Relaxed structures: I4/mmm MoSi2(101) on Fd-3m La2Hf2O7(110)

12 cells of MoSi2(101) on 2 of La2Hf2O7(110), with [13-1] along [1-1-2]; the film is strained by +3.6% and −2.9% in the plane and −0.3% along its normal. The learned potential PET-MAD placed the film on the substrate, for up to three pairs of terminations. DFT then relaxed up to 6 Å on each side of the interface, with the rest of the substrate held and the rest of the film rigid, and the same atoms of each slab alone.

The interface (40 Hf, 40 La, 48 Mo, 140 O and 96 Si atoms), relaxed in r2SCAN+rVV10:
364
Lattice="7.5917 10.7363 0 -7.5917 10.7363 0 0 0 44.8" pbc="T T F"
O -1.687 8.106 6.55
O 1.687 8.109 6.545
O -1.687 18.842 6.55
O 1.687 18.846 6.545
La -3.802 9.571 6.754
La 3.79 9.571 6.754
Hf -0.002 9.229 6.888
Hf -0.002 19.966 6.888
O -6.116 10.749 7.106
O -1.474 10.747 7.104
O 1.476 10.749 7.106
O 6.118 10.747 7.104
O -3.795 11.459 8.383
O 3.797 11.459 8.383
La -1.923 6.697 8.515
La 1.924 6.697 8.516
La -1.923 17.433 8.515
La 1.924 17.433 8.516
O 0 2.124 8.636
O -3.799 8.301 8.572
O 3.793 8.301 8.572
O 0 12.86 8.636
O -3.795 15.921 8.625
O 3.796 15.921 8.625
O 0.001 5.505 8.653
O 0.002 8.545 8.7
Hf -5.787 11.939 8.706
Hf -1.804 11.936 8.706
Hf 1.805 11.939 8.706
Hf 5.788 11.936 8.706
O 0.001 16.241 8.653
O 0.002 19.281 8.7
O -5.336 13.437 10.071
O -2.256 13.439 10.068
O 2.256 13.437 10.071
O 5.335 13.439 10.068
O -6.011 10.7 10.208
O -1.582 10.699 10.21
O 1.581 10.7 10.208
O 6.009 10.699 10.21
La -0.002 4.045 10.371
Hf -3.797 14.834 10.397
La -0.002 14.781 10.371
Hf 3.795 14.834 10.397
La -3.796 9.255 10.612
Hf 0 9.324 10.598
La 3.795 9.255 10.612
Hf 0 20.06 10.598
O -2.237 5.362 10.896
O 2.236 5.364 10.894
O -1.578 8.072 10.882
O 1.579 8.074 10.884
O -2.237 16.099 10.896
O 2.236 16.1 10.894
O -1.578 18.808 10.882
O 1.579 18.81 10.884
O 0 2.684 12.417
O 0 5.849 12.417
Hf -1.898 6.71 12.417
Hf 1.898 6.71 12.417
O -3.796 7.572 12.417
O 3.796 7.572 12.417
O 0 10.256 12.417
O -3.796 10.736 12.417
O 3.796 10.736 12.417
La -5.694 12.078 12.417
La -1.898 12.078 12.417
La 1.898 12.078 12.417
La 5.694 12.078 12.417
O 0 13.42 12.417
O -3.796 13.901 12.417
O 3.796 13.901 12.417
O 0 16.585 12.417
Hf -1.898 17.446 12.417
Hf 1.898 17.446 12.417
O 0 20.992 12.417
O -2.238 5.368 13.975
O 2.238 5.368 13.975
O -1.558 8.052 13.975
O 1.558 8.052 13.975
O -2.238 16.104 13.975
O 2.238 16.104 13.975
O -1.558 18.789 13.975
O 1.558 18.788 13.975
La 0 4.026 14.315
La -3.796 9.394 14.315
Hf 0 9.394 14.315
La 3.796 9.394 14.315
Hf -3.796 14.762 14.315
La 0 14.762 14.315
Hf 3.796 14.762 14.315
Hf 0 20.131 14.315
O -6.034 10.736 14.655
O -1.558 10.736 14.655
O 1.558 10.736 14.655
O 6.034 10.736 14.655
O -5.354 13.42 14.655
O -2.238 13.42 14.655
O 2.238 13.42 14.655
O 5.354 13.42 14.655
O 0 2.203 16.213
O 0 5.368 16.213
La -1.898 6.71 16.213
La 1.898 6.71 16.213
O -3.796 8.052 16.213
O 3.796 8.052 16.213
O 0 8.533 16.213
O -3.796 11.217 16.213
O 3.796 11.217 16.213
Hf -5.694 12.078 16.213
Hf -1.898 12.078 16.213
Hf 1.898 12.078 16.213
Hf 5.694 12.078 16.213
O 0 12.94 16.213
O -3.796 15.624 16.213
O 3.796 15.624 16.213
O 0 16.104 16.213
La -1.898 17.446 16.213
La 1.898 17.446 16.213
O 0 19.269 16.213
O -6.034 10.736 17.771
O -1.558 10.736 17.771
O 1.558 10.736 17.771
O 6.034 10.736 17.771
O -5.354 13.42 17.771
O -2.238 13.42 17.771
O 2.238 13.42 17.771
O 5.354 13.42 17.771
La 0 4.026 18.111
La -3.796 9.394 18.111
Hf 0 9.394 18.111
La 3.796 9.394 18.111
Hf -3.796 14.762 18.111
La 0 14.762 18.111
Hf 3.796 14.762 18.111
Hf 0 20.131 18.111
O -2.238 5.368 18.451
O 2.238 5.368 18.451
O -1.558 8.052 18.451
O 1.558 8.052 18.451
O -2.238 16.104 18.451
O 2.238 16.104 18.451
O -1.558 18.789 18.451
O 1.558 18.788 18.451
O -0.017 2.696 20.025
O 0.001 5.856 19.98
Hf -1.879 6.673 19.981
Hf 1.883 6.677 20.013
O -3.79 7.554 19.995
O 3.798 7.574 20.025
O 0.004 10.206 20.036
O -3.799 10.744 19.995
O 3.792 10.712 20.035
La -5.675 12.135 19.969
La 1.921 12.12 19.98
La 5.671 12.112 20.005
La -1.929 12.152 19.99
O 0.017 13.429 20.015
O -3.801 13.927 20.02
O 3.81 13.916 20.028
O -0.002 16.596 19.975
Hf -1.882 17.417 20.003
Hf 1.885 17.407 20.001
O -0.003 20.98 20.032
O -1.564 8.031 21.543
O 2.245 16.077 21.509
O 1.57 18.791 21.53
O -2.224 5.358 21.564
O 2.248 5.376 21.552
O 1.542 8.045 21.584
O -2.227 16.116 21.553
O -1.534 18.767 21.592
La -3.815 9.21 21.771
La 3.797 9.202 21.835
Hf -0.02 9.32 21.891
Hf 0.025 20.052 21.902
La -0.006 4.012 22.042
Hf -3.783 14.85 22.02
La 0.032 14.811 22.007
Hf 3.785 14.816 22.018
O -5.946 10.738 22.195
O -1.627 10.734 22.179
O 1.58 10.712 22.23
O 5.968 10.69 22.234
O -5.407 13.495 22.231
O -2.196 13.472 22.199
O 2.227 13.437 22.255
O 5.327 13.41 22.324
Hf -5.787 12.065 23.632
Hf -1.794 12.052 23.635
La -1.958 6.603 23.737
Hf 5.735 11.936 23.721
Hf 1.797 12.027 23.662
O 0.06 16.253 23.726
O -0.04 2.112 23.8
O -0.01 5.458 23.765
O -3.73 8.227 23.831
O -0.128 8.442 23.836
O 0 12.947 23.787
O -3.767 15.851 23.799
O 3.773 15.871 23.78
O 0.146 19.309 23.826
O 3.83 8.173 23.907
La -1.872 17.376 23.913
La 1.934 6.593 23.976
O 3.747 11.609 24.1
O -3.789 11.907 24.083
La 1.951 17.43 24.06
O -1.515 10.611 25.014
O 6.039 10.475 25.145
O -6.05 10.698 25.096
O 1.385 10.653 25.112
La -3.793 9.953 25.518
Hf -0.015 9.309 25.629
La 3.475 9.639 25.675
Hf 0.062 20.202 25.672
O 1.6 8.041 25.97
O -5.481 8.15 26.115
O -0.826 18.276 26.058
O -1.723 8.447 26.671
Si -0.902 18.406 27.731
Si -0.199 1.341 27.82
Si -2.732 4.904 27.777
Si 0.419 5.769 27.801
Si 3.756 6.78 27.837
Si -5.419 8.533 27.758
Si -4.628 12.927 27.788
Si -1.44 13.88 27.825
Si 1.725 14.765 27.781
Si -2.061 9.483 27.983
Si 1.101 10.459 27.993
Si 4.346 11.308 27.988
Mo 1.627 8 28.588
Mo 1.003 3.495 28.705
Mo -1.538 7.079 28.674
Mo -4.079 10.641 28.742
Mo -3.418 15.135 28.692
Mo -0.266 16.003 28.724
Mo 2.859 16.885 28.723
Mo 4.782 8.903 28.783
Mo -0.907 11.562 28.752
Mo 2.277 12.466 28.77
Mo 5.436 13.371 28.763
Mo 0.316 20.517 28.768
Si -0.994 4.752 29.624
Si 2.176 5.638 29.563
Si -3.566 8.28 29.605
Si -6.063 11.894 29.631
Si -2.914 12.792 29.627
Si 0.282 13.705 29.635
Si 3.442 14.601 29.627
Si 0.872 18.149 29.598
Si -0.343 9.184 29.671
Si 2.826 10.117 29.69
Si 5.993 11.022 29.718
Si -2.239 17.262 29.655
Si 0.206 6.911 30.549
Si -0.426 2.457 30.608
Si -2.973 6.019 30.574
Si 3.322 7.793 30.567
Si -5.51 9.584 30.601
Si -2.345 10.491 30.621
Si 0.816 11.394 30.618
Si 3.985 12.301 30.634
Si -4.875 14.077 30.575
Si -1.721 14.956 30.581
Si 1.449 15.859 30.588
Si -1.08 19.434 30.623
Mo -2.435 3.713 31.626
Mo 0.729 4.607 31.603
Mo 3.876 5.491 31.604
Mo -4.972 7.275 31.619
Mo -1.799 8.167 31.608
Mo 1.362 9.065 31.613
Mo -7.495 10.864 31.645
Mo -4.339 11.751 31.62
Mo -1.176 12.65 31.625
Mo 1.982 13.549 31.63
Mo -0.551 17.117 31.618
Mo 4.519 9.969 31.652
Si 1.27 2.285 32.586
Si -1.26 5.86 32.583
Si 1.894 6.751 32.584
Si 5.051 7.641 32.588
Si -3.798 9.425 32.58
Si -0.638 10.325 32.593
Si 2.527 11.226 32.601
Si 5.699 12.126 32.599
Si -3.171 13.91 32.584
Si -0.01 14.806 32.592
Si 3.164 15.706 32.591
Si 0.633 19.27 32.584
Si -0.716 3.561 33.564
Si 2.447 4.456 33.564
Si -3.247 7.14 33.564
Si -0.084 8.035 33.564
Si 3.079 8.929 33.564
Si 6.243 9.824 33.564
Si -5.777 10.719 33.564
Si -2.614 11.613 33.564
Si 0.549 12.508 33.564
Si 3.712 13.403 33.564
Si -1.982 16.087 33.564
Si 1.181 16.982 33.564
Mo -0.177 1.253 34.53
Mo -2.707 4.832 34.53
Mo 0.456 5.726 34.53
Mo 3.619 6.621 34.53
Mo -5.238 8.41 34.53
Mo -2.075 9.305 34.53
Mo 1.088 10.2 34.53
Mo 4.252 11.094 34.53
Mo -4.605 12.884 34.53
Mo -1.442 13.778 34.53
Mo 1.721 14.673 34.53
Mo -0.809 18.252 34.53
Si 0.994 3.406 35.558
Si -1.537 6.984 35.558
Si 1.627 7.879 35.558
Si 4.79 8.774 35.558
Si -4.067 10.563 35.558
Si -0.904 11.458 35.558
Si 2.259 12.353 35.558
Si 5.423 13.247 35.558
Si -3.434 15.037 35.558
Si -0.271 15.931 35.558
Si 2.892 16.826 35.558
Si 0.361 20.405 35.558
Si -0.987 4.685 36.517
Si 2.176 5.579 36.517
Si -3.518 8.263 36.517
Si -0.355 9.158 36.517
Si 2.808 10.053 36.517
Si 5.972 10.947 36.517
Si -6.049 11.842 36.517
Si -2.885 12.737 36.517
Si 0.278 13.631 36.517
Si 3.441 14.526 36.517
Si -2.253 17.21 36.517
Si 0.911 18.105 36.517
Mo -0.443 2.336 37.431
Mo -2.974 5.915 37.431
Mo 0.189 6.809 37.431
Mo 3.353 7.704 37.431
Mo -5.504 9.494 37.431
Mo -2.341 10.388 37.431
Mo 0.822 11.283 37.431
Mo 3.985 12.178 37.431
Mo -4.872 13.967 37.431
Mo -1.709 14.862 37.431
Mo 1.455 15.756 37.431
Mo -1.076 19.335 37.431
Si -2.45 3.57 38.297
Si 0.713 4.465 38.297
Si -4.981 7.149 38.297
Si -1.817 8.044 38.297
Si 1.346 8.938 38.297
Si 4.509 9.833 38.297
Si -7.511 10.728 38.297
Si -4.348 11.623 38.297
Si -1.185 12.517 38.297
Si 1.978 13.412 38.297
Si -3.715 16.096 38.297
Si -0.552 16.991 38.297

The strained slab of I4/mmm MoSi2(101) alone (48 Mo and 96 Si atoms), relaxed in r2SCAN+rVV10:
144
Lattice="7.5917 10.7363 0 -7.5917 10.7363 0 0 0 24" pbc="T T F"
Si -0.168 1.371 6.768
Si -2.699 4.95 6.769
Si 0.465 5.844 6.769
Si 3.628 6.739 6.768
Si -5.229 8.528 6.768
Si -2.066 9.423 6.769
Si 1.097 10.318 6.769
Si 4.26 11.212 6.769
Si -4.596 13.002 6.769
Si -1.433 13.896 6.768
Si 1.73 14.791 6.768
Si -0.801 18.37 6.769
Mo 0.994 3.49 7.647
Mo -1.536 7.068 7.647
Mo 1.627 7.963 7.647
Mo 4.79 8.858 7.647
Mo -4.067 10.647 7.647
Mo -0.904 11.542 7.647
Mo 2.259 12.436 7.647
Mo 5.423 13.331 7.647
Mo -3.434 15.12 7.647
Mo -0.271 16.015 7.647
Mo 2.892 16.91 7.647
Mo 0.361 20.489 7.647
Si -0.985 4.72 8.558
Si 2.178 5.615 8.558
Si -3.516 8.299 8.558
Si -0.353 9.194 8.558
Si 2.81 10.088 8.558
Si 5.974 10.983 8.558
Si -6.046 11.878 8.558
Si -2.883 12.773 8.558
Si 0.28 13.667 8.558
Si 3.443 14.562 8.558
Si -2.251 17.246 8.558
Si 0.912 18.141 8.558
Si -0.443 2.42 9.51
Si -2.974 5.999 9.51
Si 0.189 6.893 9.51
Si 3.352 7.788 9.51
Si -5.505 9.577 9.51
Si -2.341 10.472 9.51
Si 0.822 11.367 9.51
Si 3.985 12.261 9.51
Si -4.872 14.051 9.51
Si -1.709 14.945 9.51
Si 1.455 15.84 9.51
Si -1.076 19.419 9.51
Mo -2.434 3.687 10.541
Mo 0.729 4.582 10.541
Mo -4.965 7.266 10.541
Mo -1.802 8.161 10.541
Mo 1.362 9.056 10.541
Mo 4.525 9.95 10.541
Mo -7.495 10.845 10.541
Mo -4.332 11.74 10.541
Mo -1.169 12.634 10.541
Mo 1.994 13.529 10.541
Mo -3.7 16.213 10.541
Mo -0.536 17.108 10.541
Si 1.267 2.263 11.509
Si -1.264 5.842 11.509
Si 1.9 6.737 11.509
Si 5.063 7.631 11.509
Si -3.794 9.421 11.509
Si -0.631 10.316 11.509
Si 2.532 11.21 11.509
Si 5.696 12.105 11.509
Si -3.162 13.894 11.509
Si 0.002 14.789 11.509
Si 3.165 15.684 11.509
Si 0.634 19.262 11.509
Si -0.712 3.55 12.483
Si 2.451 4.444 12.483
Si -3.243 7.128 12.483
Si -0.08 8.023 12.483
Si 3.084 8.918 12.483
Si 6.247 9.812 12.483
Si -5.773 10.707 12.483
Si -2.61 11.602 12.483
Si 0.553 12.496 12.483
Si 3.716 13.391 12.483
Si -1.977 16.075 12.483
Si 1.186 16.97 12.483
Mo -0.173 1.241 13.449
Mo -2.703 4.82 13.449
Mo 0.46 5.715 13.449
Mo 3.623 6.609 13.449
Mo -5.234 8.399 13.449
Mo -2.071 9.293 13.449
Mo 1.093 10.188 13.449
Mo 4.256 11.083 13.449
Mo -4.601 12.872 13.449
Mo -1.438 13.767 13.449
Mo 1.725 14.662 13.449
Mo -0.805 18.24 13.449
Si 0.998 3.394 14.477
Si -1.532 6.973 14.477
Si 1.631 7.868 14.477
Si 4.794 8.762 14.477
Si -4.063 10.552 14.477
Si -0.9 11.446 14.477
Si 2.263 12.341 14.477
Si 5.427 13.236 14.477
Si -3.43 15.025 14.477
Si -0.267 15.92 14.477
Si 2.896 16.814 14.477
Si 0.366 20.393 14.477
Si -0.983 4.673 15.435
Si 2.18 5.568 15.435
Si -3.514 8.252 15.435
Si -0.351 9.146 15.435
Si 2.813 10.041 15.435
Si 5.976 10.936 15.435
Si -6.044 11.83 15.435
Si -2.881 12.725 15.435
Si 0.282 13.62 15.435
Si 3.445 14.514 15.435
Si -2.248 17.199 15.435
Si 0.915 18.093 15.435
Mo -0.439 2.325 16.349
Mo -2.97 5.903 16.349
Mo 0.194 6.798 16.349
Mo 3.357 7.693 16.349
Mo -5.5 9.482 16.349
Mo -2.337 10.377 16.349
Mo 0.826 11.271 16.349
Mo 3.989 12.166 16.349
Mo -4.867 13.955 16.349
Mo -1.704 14.85 16.349
Mo 1.459 15.745 16.349
Mo -1.072 19.324 16.349
Si -2.446 3.559 17.216
Si 0.717 4.453 17.216
Si -4.976 7.138 17.216
Si -1.813 8.032 17.216
Si 1.35 8.927 17.216
Si 4.513 9.822 17.216
Si -7.507 10.716 17.216
Si -4.344 11.611 17.216
Si -1.181 12.506 17.216
Si 1.983 13.4 17.216
Si -3.711 16.084 17.216
Si -0.548 16.979 17.216
